Relaxed surfaces of Cu2ZnSiSeS3 (Cm)

Miller indices refer to the conventional cell with roughly a = 7.6 Å, b = 7.5 Å, c = 6.5 Å, beta = 125.1°. A slab's termination, or an adsorbate's site, needn't be the most stable one. Unless it was free, the lattice is the bulk crystal's, which may come from another functional.

A (001) slab (6 Cu, 9 S, 3 Se, 3 Si and 3 Zn atoms), relaxed in r2SCAN with the first 10 atoms held:
24
Lattice="5.295 0 0 -0.0447 5.2948 0 0 0 30.0998" pbc="T T F"
Cu 1.368 1.436 12.39
Cu 3.826 3.915 12.39
S 2.714 0.115 13.664
S 5.158 2.58 13.664
Zn 1.228 4.033 14.945
Si 3.958 1.325 14.951
S 5.178 0.116 16.25
Se 2.664 2.609 16.33
Cu 1.175 1.293 17.71
Cu 3.968 4.109 17.71
Cu 1.312 1.302 8.032
S 5.252 2.897 8.295
S 2.649 5.026 8.297
Zn 3.927 1.358 9.582
Si 1.312 3.951 9.619
S 2.527 2.73 10.931
Se 0.026 5.241 11.017
S 0.029 2.776 18.981
S 2.455 5.268 18.983
Zn 3.911 1.378 20.313
Si 1.275 3.991 20.271
S 2.653 2.966 21.571
Se 5.123 5.046 21.746
Cu 1.301 1.419 21.969

A (010) slab (6 Cu, 9 S, 3 Se, 3 Si and 3 Zn atoms), relaxed in r2SCAN:
24
Lattice="6.494 0 0 -2.1814 6.1603 0 0 0 25.0875" pbc="T T F"
S 2.287 0.792 6.917
Cu 0.326 0.47 7.631
Se 1.112 3.918 8.539
Si 3.022 0.044 8.693
S 5.111 0.765 8.837
Zn -0.903 2.964 9.302
Cu 6.455 0.008 10.513
S 2.103 0.751 10.547
Cu 1.937 3.052 10.635
S 4.154 3.881 10.83
Se 5.384 0.879 12.544
Si 5.25 3.168 12.544
S 0.838 3.772 12.544
Zn 0.914 6.137 12.544
S 4.154 3.881 14.257
S 2.103 0.751 14.54
Cu 1.937 3.052 14.452
Cu 6.455 0.008 14.574
Zn -0.903 2.964 15.786
S 5.111 0.765 16.25
Si 3.022 0.044 16.394
Se 1.112 3.918 16.549
Cu 0.326 0.47 17.456
S 2.287 0.792 18.17

A (001) slab (6 Cu, 9 S, 3 Se, 3 Si and 3 Zn atoms), relaxed in r2SCAN with the first 8 atoms held:
24
Lattice="5.295 0 0 -0.0447 5.2948 0 0 0 28.7201" pbc="T T F"
Cu 1.368 1.436 12.39
Cu 3.826 3.915 12.39
S 2.714 0.115 13.664
S 5.158 2.58 13.664
Zn 1.228 4.033 14.945
Si 3.958 1.325 14.951
S 5.178 0.116 16.25
Se 2.664 2.609 16.33
Cu 0.729 0.952 7.531
Cu 4.304 4.558 7.531
S 0.037 2.82 8.272
S 2.431 5.234 8.272
Zn 3.966 1.317 9.536
Si 1.313 3.949 9.652
S 2.559 2.713 10.875
Se 0.018 5.233 11.032
Cu 1.181 1.285 17.767
Cu 3.975 4.103 17.767
S 0.019 2.778 18.988
S 2.473 5.252 18.988
Si 1.285 3.977 20.336
Zn 3.894 1.389 20.393
S 2.482 2.79 21.572
Se 0.012 5.239 21.701

A (111) slab (8 Cu, 12 S, 4 Se, 4 Si and 4 Zn atoms), relaxed in r2SCAN with the first 12 atoms held:
32
Lattice="5.295 0 0 2.6057 9.5386 0 0 0 25.4664" pbc="T T F"
S 2.737 0.786 10.795
Cu 6.675 8.506 11.108
Se 5.187 6.643 11.519
Zn 1.327 4.689 11.875
S 5.181 2.831 12.17
Cu 1.232 1.024 12.49
S 2.672 8.668 12.976
Si 3.892 6.94 13.379
S 2.692 5.181 13.749
Cu 4.025 3.362 14.061
Se 2.536 1.499 14.472
Zn 6.578 9.084 14.828
S 5.274 9.266 7.163
S 5.454 5.777 7.562
Si 6.11 7.662 8.091
Se 5.072 2.203 8.446
Cu 6.371 4.148 8.723
Zn 1.302 0.392 8.906
S 2.567 7.883 9.255
Cu 4.139 6.154 9.378
S 2.804 4.322 10.056
Si 3.96 2.52 10.399
S 5.211 7.17 15.08
Cu 1.539 5.493 15.73
S 5.355 3.596 15.899
Si 1.196 1.806 16.319
Cu 3.608 7.338 16.568
S 2.738 9.474 16.668
Zn 3.51 4.029 17.273
Cu 3.801 0.844 17.674
Se 2.406 5.957 17.917
S 2.24 2.192 18.148

A (221) slab (12 Cu, 18 S, 6 Se, 6 Si and 6 Zn atoms), relaxed in r2SCAN with the first 16 atoms held:
48
Lattice="5.295 0 0 -0.0389 14.9763 0 0 0 23.7165" pbc="T T F"
Cu 1.232 0.868 10.832
S 5.181 2.703 10.874
S 0.027 13.891 10.934
Zn 1.327 4.582 10.951
Se 5.187 6.568 10.987
Cu 1.38 8.475 10.951
S 0.047 10.319 11.004
Si 1.247 12.117 10.989
Cu 3.838 10.219 12.713
Cu 4.025 2.85 12.832
S 2.672 8.266 12.815
S 2.491 12.054 12.755
Zn 3.933 13.933 12.832
Se 2.536 0.943 12.868
S 2.692 4.694 12.885
Si 3.892 6.492 12.87
S 5.191 13.92 6.845
S 0.161 6.513 6.907
Se 5.11 2.76 7.136
S 5.208 10.001 7.171
Cu 0.678 12.035 7.598
Zn 1.001 0.679 7.689
Cu 1.054 4.67 7.74
Si 0.798 8.234 7.859
Cu 4.173 6.544 8.785
Cu 4.267 14.094 8.881
S 2.571 8.261 9.008
Si 3.945 2.76 9.073
S 2.796 4.604 9.084
Zn 3.91 10.305 9.1
Se 2.524 12.253 9.107
S 2.799 0.932 9.153
S 5.124 6.357 14.622
S 0.089 2.702 14.679
Zn 1.208 8.193 14.691
Se 5.19 10.354 14.73
S 0.078 13.991 14.745
Si 1.241 0.88 14.771
Cu 1.509 4.605 14.885
Cu 1.598 12.145 14.908
Si 3.313 10.404 15.956
Cu 3.567 13.987 16.03
Zn 3.535 2.901 16.104
Cu 3.428 6.597 16.09
S 2.428 0.861 16.519
S 2.512 8.575 16.606
S 2.696 12.136 16.905
Se 2.476 4.733 17.057
